Relaxed point defects in Be2Ge2AsP3 (C2)

Each is one defect in a periodic cell, named by the atoms that it adds and removes. Nearby atoms may have rearranged, and its site needn't be the most stable one. Unless it was free, the lattice is the bulk crystal's, which may come from another functional.

Li in place of one Be atom (As16Be31Ge32LiP48, charge -1), relaxed in r2SCAN:
128
Lattice="4.6647 10.4694 -9.3875 -4.6647 10.4694 9.3875 9.4062 10.4694 4.6832" pbc="T T T"
P 5.915 11.913 -5.781
Li 4.187 10.48 -5.308
As 2.334 6.421 -4.686
As 8.214 14.275 -4.693
Be 6.417 13.12 -4.078
Be 6.394 18.325 -4.086
P 4.726 14.428 -3.637
P 10.593 17.038 -3.642
P 4.764 9.117 -3.541
Ge 2.94 7.903 -2.875
Ge 2.901 13.149 -2.912
Ge 8.797 15.768 -2.913
P 12.862 19.761 -2.453
P 1.167 4.102 -2.346
P 1.17 9.333 -2.346
P 7.031 11.948 -2.349
P 1.165 14.584 -2.333
P 7.036 17.188 -2.349
Ge 5.273 10.514 -1.781
Ge 5.275 15.764 -1.798
Ge 11.155 18.374 -1.818
P 3.467 11.815 -1.063
P 9.34 14.433 -1.066
P 3.472 17.051 -1.058
P 9.348 19.659 -1.066
P 3.462 6.562 -1.041
Be 1.813 5.242 -0.612
Be 1.812 10.475 -0.612
Be 7.68 13.092 -0.619
Be 1.814 15.711 -0.612
Be 7.681 18.332 -0.617
As 0.005 1.184 0.009
As 0 6.412 0
As 5.874 9.037 0.011
As 0.003 11.653 0.002
As 5.87 14.269 -0.003
As 0.015 16.869 -0.008
As 5.871 19.507 -0.003
As 11.679 22.142 0.014
Be 4.063 7.856 0.611
Be 4.058 13.091 0.604
Be 9.932 15.714 0.602
Be 4.055 18.337 0.609
Be 9.911 20.953 0.609
Be 9.927 26.182 0.607
P 2.414 3.984 1.034
P 8.271 22.286 1.05
P 2.4 9.195 1.059
P 8.27 11.817 1.052
P 2.402 14.434 1.058
P 8.269 17.05 1.053
P 2.394 19.67 1.061
Ge 0.629 2.697 1.786
Ge 0.592 7.913 1.789
Ge 6.467 10.53 1.786
Ge 0.596 13.153 1.793
Ge 6.462 15.769 1.788
Ge 0.57 18.387 1.775
Ge 6.476 21.009 1.784
P -1.157 4.095 2.35
P 4.707 6.721 2.346
P -1.166 9.337 2.348
P 4.706 11.955 2.341
P -1.164 14.575 2.348
P 4.701 17.193 2.342
P 4.728 22.424 2.332
Ge 2.95 5.297 2.897
Ge 2.949 10.532 2.901
Ge 8.817 13.147 2.9
Ge 2.941 15.772 2.904
Ge 8.817 18.387 2.896
Ge 2.959 21.032 2.888
Ge 8.815 23.624 2.895
P 1.141 6.577 3.631
P 7.002 9.2 3.62
P 1.141 11.814 3.636
P 7.009 14.432 3.63
P 1.136 17.057 3.629
P 7.007 19.667 3.628
P 7.008 24.903 3.629
Be -0.52 5.239 4.082
Be 5.349 7.859 4.082
Be -0.52 10.477 4.083
Be 5.347 13.093 4.08
Be -0.522 15.72 4.083
Be 5.344 18.333 4.08
Be 5.352 23.563 4.074
As -2.332 6.416 4.695
As 3.537 9.034 4.694
As -2.333 11.65 4.693
As 3.54 14.27 4.691
As 3.532 19.511 4.679
Be 7.585 10.472 5.268
Be 1.727 13.1 5.303
Be 7.598 15.707 5.304
Be 1.738 18.311 5.32
Be 7.598 20.948 5.294
Be 7.6 26.184 5.294
P 5.936 17.048 5.746
P 5.939 22.284 5.745
P 0.071 9.198 5.751
P 5.936 11.821 5.751
P 0.066 14.437 5.751
Ge -1.735 7.917 6.485
Ge 4.136 10.534 6.485
Ge -1.738 13.152 6.481
Ge 4.129 15.768 6.486
Ge 4.128 21.004 6.474
P -3.496 9.335 7.044
P 2.374 11.958 7.035
P 2.38 17.187 7.042
Ge 0.613 10.538 7.593
Ge 6.481 13.149 7.611
Ge 0.613 15.771 7.596
Ge 6.479 18.386 7.587
Ge 6.482 23.622 7.588
P -1.193 11.82 8.327
P 4.679 14.441 8.317
P 4.674 19.67 8.321
Be -2.853 10.479 8.779
Be 3.023 13.1 8.769
Be 3.014 18.332 8.776
As 1.213 14.271 9.38
Be -0.596 13.102 9.993
Be 5.263 20.945 9.993
P 3.607 17.053 10.442
Ge 1.801 15.77 11.173
Ge 4.149 18.384 12.289

One Ge vacancy (As8Be16Ge15P24), relaxed in r2SCAN:
63
Lattice="4.6647 0 -9.3875 -9.4062 0 -4.6832 -6.997 10.4694 14.0812" pbc="T T T"
Ge -1.801 0.099 -11.15
P -3.601 1.393 -10.411
Be -5.248 0.029 -9.984
As -7.071 1.182 -9.368
Be -3.004 2.637 -8.748
P 1.21 1.361 -8.334
Ge -0.617 0.062 -7.594
Ge -6.512 2.713 -7.582
P -2.369 1.491 -7.031
Ge -4.121 0.06 -6.473
P -5.949 1.359 -5.744
Be -1.726 2.607 -5.29
Be -7.612 5.188 -5.307
As -3.539 3.801 -4.675
Be 0.494 0.018 -4.105
Be -5.363 2.622 -4.054
P -1.119 1.373 -3.627
P -7.045 3.94 -3.588
As -8.856 2.508 -3.037
Ge -2.917 0.092 -2.943
Ge -2.916 5.262 -2.856
P -4.691 1.485 -2.34
P 1.09 4.026 -2.307
P -10.502 4.068 -2.336
P -4.694 6.698 -2.342
Ge -6.468 5.296 -1.773
Ge -0.503 2.378 -1.536
P -2.324 3.899 -1.064
P -8.281 6.586 -1.048
Be -4.032 2.646 -0.623
Be -9.907 5.212 -0.595
As -5.859 3.803 0.015
As 0.004 6.415 -0.009
Be -1.792 5.185 0.598
Be -7.684 7.86 0.614
P -9.329 3.961 1.09
P -3.438 6.558 1.064
P -9.364 9.216 1.098
Ge -5.266 5.303 1.798
Ge -11.153 7.882 1.797
P -7.037 6.724 2.352
P -12.875 9.351 2.353
Ge -2.897 2.687 2.91
Ge -8.795 5.301 2.927
Ge -2.915 7.884 2.915
P -4.731 3.954 3.632
P -4.726 9.197 3.592
P -10.62 6.563 3.656
Be -6.392 7.847 4.089
As -2.337 6.373 4.699
As -8.205 9.033 4.694
Be -4.153 5.185 5.342
Be -10.01 7.84 5.319
Be -4.343 10.308 5.349
P -5.793 6.567 5.75
P -11.659 9.204 5.761
Ge -13.471 7.918 6.485
Ge -5.263 7.916 7.585
P -7.07 9.192 8.32
Be -14.401 10.312 8.699
Be -8.72 7.834 8.778
As -10.535 9.022 9.394
P -5.856 9.34 11.714
